Relaxed point defects in ZnHgBr4 (I-4)

Each is one defect in a periodic cell, named by the atoms that it adds and removes. Nearby atoms may have rearranged, and its site needn't be the most stable one. Unless it was free, the lattice is the bulk crystal's, which may come from another functional.

Se in place of one Br atom (Br31Hg8SeZn8, charge -1), loosely relaxed in r2SCAN+rVV10:
48
Lattice="-11.4809 0 0 0 -11.4809 0 -5.7404 -5.7404 11.1253" pbc="T T T"
Zn -11.317 -11.414 0.099
Zn -11.514 -5.808 0.09
Se -9.662 -10.237 1.21
Br -1.56 -1.297 1.238
Br -4.207 -10.184 1.329
Br -7.296 -7.023 1.316
Br -4.169 -4.479 1.333
Br -9.936 -4.432 1.326
Br -7.305 -1.261 1.346
Br -1.549 -7.005 1.479
Hg -11.247 -8.863 2.474
Hg -5.745 -2.873 2.728
Hg -11.513 -2.809 2.723
Hg -5.764 -8.607 2.782
Br -9.896 -12.804 4.229
Br -4.171 -12.808 4.231
Br -13.07 -10.1 4.196
Br -7.303 -4.426 4.241
Br -7.307 -10.127 4.309
Br -10.054 -7.051 4.282
Br -4.242 -7.029 4.284
Br -13.021 -4.38 4.269
Zn -14.324 -8.584 5.513
Zn -8.706 -8.55 5.51
Zn -8.619 -2.878 5.547
Zn -14.349 -14.338 5.57
Br -4.429 -9.874 6.847
Br -7.059 -13.08 6.891
Br -12.83 -13.019 6.911
Br -10.201 -9.931 6.864
Br -7.129 -7.353 6.911
Br -12.827 -7.281 6.888
Br -10.168 -4.153 6.878
Br -4.419 -4.14 6.9
Hg -8.622 -11.46 8.3
Hg -14.454 -11.462 8.356
Hg -14.415 -5.777 8.409
Hg -8.592 -5.694 8.372
Br -12.712 -15.688 9.715
Br -16.013 -7.355 9.723
Br -10.152 -13.032 9.823
Br -7.014 -10.002 9.814
Br -12.776 -9.944 9.803
Br -10.202 -7.294 9.806
Br -7.037 -15.684 9.851
Br -15.888 -13.053 9.89
Zn -11.475 -11.488 11.118
Zn -11.489 -5.738 11.118

Se in place of one Br atom (Br31Hg8SeZn8, charge +1), loosely relaxed in r2SCAN+rVV10:
48
Lattice="-11.4809 0 0 0 -11.4809 0 -5.7404 -5.7404 11.1253" pbc="T T T"
Zn -5.706 -5.686 0.05
Zn -0.23 -5.861 0.392
Se -9.877 -9.595 0.839
Br -4.195 -10.207 1.343
Br -4.168 -4.33 1.301
Br -7.355 -1.249 1.311
Br -7.25 -6.952 1.396
Br -1.408 -1.039 1.351
Br -10.006 -4.574 1.455
Br -1.782 -7.136 1.581
Hg -11.504 -2.789 2.747
Hg -11.421 -8.789 2.753
Hg -5.749 -8.654 2.768
Hg -5.79 -2.82 2.796
Br -9.892 -12.782 4.241
Br -4.155 -12.764 4.23
Br -7.418 -10.167 4.17
Br -13.065 -4.397 4.194
Br -7.301 -4.444 4.224
Br -13.044 -10.15 4.32
Br -10.012 -7.103 4.325
Br -4.31 -7.001 4.294
Zn -2.886 -8.481 5.484
Zn -8.599 -2.895 5.535
Zn -2.931 -2.903 5.496
Zn -8.656 -8.637 5.563
Br -7.033 -13.08 6.837
Br -10.182 -4.197 6.808
Br -12.709 -13.266 6.893
Br -4.306 -9.902 6.887
Br -7.059 -7.45 6.926
Br -12.779 -7.305 6.87
Br -4.44 -4.129 6.914
Br -10.178 -9.935 6.97
Hg -13.686 -11.121 7.803
Hg -8.71 -5.863 8.234
Hg -8.617 -11.571 8.32
Hg -14.332 -5.735 8.295
Br -7.25 -15.639 9.684
Br -6.715 -10.27 9.705
Br -12.711 -15.687 9.761
Br -10.227 -13.01 9.84
Br -15.94 -7.208 9.819
Br -12.909 -9.9 9.932
Br -10.175 -7.341 9.851
Br -15.935 -13.548 10.428
Zn -5.738 -16.995 10.956
Zn -11.473 -5.765 11.124

Se in place of one Br atom (Br31Hg8SeZn8, atomic moments summing to 0.7 μB), loosely relaxed in r2SCAN+rVV10:
48
Lattice="-11.4809 0 0 0 -11.4809 0 -5.7404 -5.7404 11.1253" pbc="T T T"
Zn -5.729 -5.756 0.011
Zn -11.344 -0.058 0.03
Zn -5.871 -11.48 0.054
Br -4.293 -10.171 1.314
Br -7.318 -6.992 1.349
Br -4.141 -4.485 1.325
Br -9.934 -4.394 1.294
Br -1.548 -1.28 1.283
Se -9.656 -10.461 1.379
Br -1.485 -6.997 1.412
Br -7.267 -1.47 1.371
Hg -11.213 -8.746 2.352
Hg -5.782 -8.57 2.834
Hg -11.541 -2.89 2.758
Hg -5.632 -2.947 2.873
Br -12.962 -10.075 4.091
Br -9.943 -12.786 4.215
Br -4.093 -12.784 4.242
Br -10.011 -7.068 4.209
Br -7.316 -10.126 4.328
Br -4.182 -7.02 4.261
Br -13.025 -4.416 4.308
Br -7.327 -4.43 4.27
Zn -14.236 -8.591 5.432
Zn -8.615 -14.32 5.544
Zn -8.71 -8.543 5.546
Zn -14.306 -14.32 5.609
Br -4.333 -9.873 6.781
Br -12.76 -7.271 6.847
Br -7.073 -13.029 6.879
Br -10.233 -9.902 6.867
Br -7.128 -7.327 6.915
Br -10.149 -4.126 6.904
Br -4.438 -4.099 6.894
Br -12.763 -13.071 6.967
Hg -14.467 -5.864 8.22
Hg -8.692 -11.476 8.305
Hg -14.331 -11.41 8.315
Hg -8.561 -5.655 8.386
Br -15.998 -7.416 9.701
Br -10.176 -13.068 9.843
Br -15.925 -12.965 9.8
Br -12.745 -9.923 9.825
Br -7.103 -9.942 9.791
Br -10.289 -7.16 9.759
Br -6.932 -15.683 9.87
Br -13.183 -15.735 10.033
Zn -5.769 -11.437 11.123
